Relaxed surfaces of PdWO4 (P-1)

Miller indices refer to the conventional cell with roughly a = 4.9 Å, b = 6.1 Å, c = 5.0 Å, alpha = 92.0°, beta = 93.0°, gamma = 77.0°. A slab's termination, or an adsorbate's site, needn't be the most stable one. Unless it was free, the lattice is the bulk crystal's, which may come from another functional.

A (11-1) slab with H2O added as an adsorbate (2 H, 25 O, 6 Pd and 6 W atoms), relaxed in r2SCAN+U with the first 12 atoms held:
39
Lattice="6.7187 0 0 -2.5309 6.5864 0 0 0 24.0678" pbc="T T F"
O -0.511 6.421 6.303
O 6.163 0.098 6.404
O 1.688 4.715 6.816
Pd -0.285 4.484 6.856
O 4.434 4.172 7.164
W 1.151 1.048 7.327
O -0.149 2.505 7.321
W 3.095 5.439 7.566
Pd 4.55 2.212 7.723
O 2.559 2.04 7.832
O 4.717 0.367 8.557
O 0.687 0.072 8.69
O 2.97 4.942 9.504
O 0.322 5.358 9.734
Pd 3.232 3.141 10.367
O 5.209 3.402 10.467
W 2.054 6.479 10.517
O 1.214 2.846 10.611
O 3.33 1.208 10.981
W -0.042 4.197 11.034
O 6.054 0.645 11.113
Pd 1.307 0.907 11.21
O 1.693 5.269 11.792
O -1.002 5.676 12.009
O -0.155 3.734 13.067
O 3.885 3.938 13.078
Pd -0.159 1.821 13.739
O 1.827 1.926 13.777
O 4.576 1.577 13.942
W -1.472 4.957 13.886
O 4.118 6.433 14.209
W 3.13 2.858 14.515
Pd 2.068 6.231 14.502
O 0.051 6.003 14.748
O 2.251 4.346 14.993
O 4.943 3.957 15.329
H 2.348 0.062 15.434
O 3.097 1.959 16.212
H 3.796 2.128 16.853

A (11-1) slab with H2O added as an adsorbate (2 H, 25 O, 6 Pd and 6 W atoms), relaxed in r2SCAN+U with the first 12 atoms held:
39
Lattice="6.7187 0 0 -2.5309 6.5864 0 0 0 24.0678" pbc="T T F"
O -0.511 6.421 6.303
O 6.163 0.098 6.404
O 1.688 4.715 6.816
Pd -0.285 4.484 6.856
O 4.434 4.172 7.164
W 1.151 1.048 7.327
O -0.149 2.505 7.321
W 3.095 5.439 7.566
Pd 4.55 2.212 7.723
O 2.559 2.04 7.832
O 4.717 0.367 8.557
O 0.687 0.072 8.69
O 2.977 4.94 9.499
O 0.344 5.364 9.753
Pd 3.244 3.136 10.345
O 5.213 3.425 10.443
W 2.069 6.465 10.528
O 1.224 2.835 10.586
O 3.352 1.208 10.983
W -0.024 4.173 11.036
O 6.08 0.615 11.133
Pd 1.332 0.905 11.229
O 1.703 5.259 11.803
O -0.926 5.688 12.064
O -0.143 3.688 13.024
O 3.93 4.01 12.982
O 1.993 2.046 13.664
Pd 0.004 1.829 13.786
W -1.106 5.159 14.001
O 4.722 1.539 14.108
W 3.379 2.976 14.3
O -2.424 6.453 14.359
Pd 2.281 6.164 14.635
O 0.288 5.968 14.761
O 5.115 3.949 15.221
O 2.484 4.258 15.244
H 2.835 0.911 16.039
O 3.054 1.833 16.272
H 2.288 2.214 16.72

A (11-1) slab with NH3 added as an adsorbate (3 H, 1 N, 24 O, 6 Pd and 6 W atoms), relaxed in r2SCAN+U with the first 12 atoms held:
40
Lattice="6.7187 0 0 -2.5309 6.5864 0 0 0 24.0678" pbc="T T F"
O -0.511 6.421 6.303
O 6.163 0.098 6.404
O 1.688 4.715 6.816
Pd -0.285 4.484 6.856
O 4.434 4.172 7.164
W 1.151 1.048 7.327
O -0.149 2.505 7.321
W 3.095 5.439 7.566
Pd 4.55 2.212 7.723
O 2.559 2.04 7.832
O 4.717 0.367 8.557
O 0.687 0.072 8.69
O 2.966 4.941 9.5
O 0.32 5.367 9.753
Pd 3.228 3.139 10.348
O 5.199 3.411 10.439
W 2.059 6.471 10.525
O 1.205 2.833 10.574
O 3.34 1.213 10.989
W -0.046 4.17 11.028
O 6.063 0.635 11.124
Pd 1.318 0.911 11.216
O 1.705 5.258 11.793
O -0.953 5.689 12.036
O -0.167 3.69 13.008
O 3.917 4.037 13.004
O 1.962 2.044 13.735
Pd -0.029 1.842 13.787
W -1.141 5.169 13.975
O 4.694 1.557 14.076
W 3.343 2.999 14.322
O -2.448 6.472 14.364
Pd 2.251 6.196 14.593
O 0.273 5.97 14.672
O 5.124 3.964 15.226
O 2.451 4.317 15.225
H 3.175 1.027 16.322
N 3.26 2.037 16.4
H 4.117 2.262 16.892
H 2.473 2.413 16.915

A (11-1) slab with NH3 added as an adsorbate (3 H, 1 N, 24 O, 6 Pd and 6 W atoms), relaxed in r2SCAN+U with the first 12 atoms held:
40
Lattice="6.7187 0 0 -2.5309 6.5864 0 0 0 24.0678" pbc="T T F"
O -0.511 6.421 6.303
O 6.163 0.098 6.404
O 1.688 4.715 6.816
Pd -0.285 4.484 6.856
O 4.434 4.172 7.164
W 1.151 1.048 7.327
O -0.149 2.505 7.321
W 3.095 5.439 7.566
Pd 4.55 2.212 7.723
O 2.559 2.04 7.832
O 4.717 0.367 8.557
O 0.687 0.072 8.69
O 2.978 4.94 9.499
O 0.346 5.363 9.75
Pd 3.244 3.136 10.345
O 5.213 3.421 10.434
W 2.067 6.466 10.527
O 1.225 2.835 10.589
O 3.349 1.208 10.985
W -0.028 4.173 11.032
O 6.078 0.617 11.133
Pd 1.33 0.907 11.228
O 1.702 5.26 11.803
O -0.935 5.685 12.051
O -0.148 3.683 13.014
O 3.941 4.027 13.005
O 1.981 2.029 13.724
Pd -0.009 1.826 13.781
W -1.127 5.152 13.987
O 4.713 1.546 14.068
W 3.363 2.981 14.319
O -2.437 6.455 14.362
Pd 2.265 6.175 14.603
O 0.286 5.948 14.703
O 5.119 3.95 15.239
O 2.462 4.286 15.233
H 3.06 0.988 16.274
N 3.275 1.978 16.377
H 4.183 2.071 16.816
H 2.576 2.429 16.955

A (11-1) slab (24 O, 6 Pd and 6 W atoms), relaxed in r2SCAN+U with the first 12 atoms held:
36
Lattice="6.7187 0 0 -2.5309 6.5864 0 0 0 24.0678" pbc="T T F"
O -0.511 6.421 6.303
O 6.163 0.098 6.404
O 1.688 4.715 6.816
Pd -0.285 4.484 6.856
O 4.434 4.172 7.164
W 1.151 1.048 7.327
O -0.149 2.505 7.321
W 3.095 5.439 7.566
Pd 4.55 2.212 7.723
O 2.559 2.04 7.832
O 4.717 0.367 8.557
O 0.687 0.072 8.69
O 2.978 4.941 9.499
O 0.347 5.363 9.76
Pd 3.247 3.133 10.329
O 5.219 3.424 10.426
W 2.071 6.465 10.531
O 1.227 2.831 10.579
O 3.354 1.21 10.987
W -0.021 4.162 11.036
O 6.08 0.617 11.142
Pd 1.333 0.908 11.237
O 1.702 5.263 11.807
O -0.928 5.687 12.068
O 3.894 3.97 12.876
O -0.135 3.675 13.01
O 2.022 2.003 13.731
Pd 0.032 1.831 13.845
W -1.044 5.191 14.001
O 4.731 1.538 14.245
W 3.429 2.995 14.239
O -2.384 6.457 14.401
Pd 2.335 6.146 14.711
O 0.362 5.916 14.752
O 5.136 3.945 15.162
O 2.561 4.208 15.263
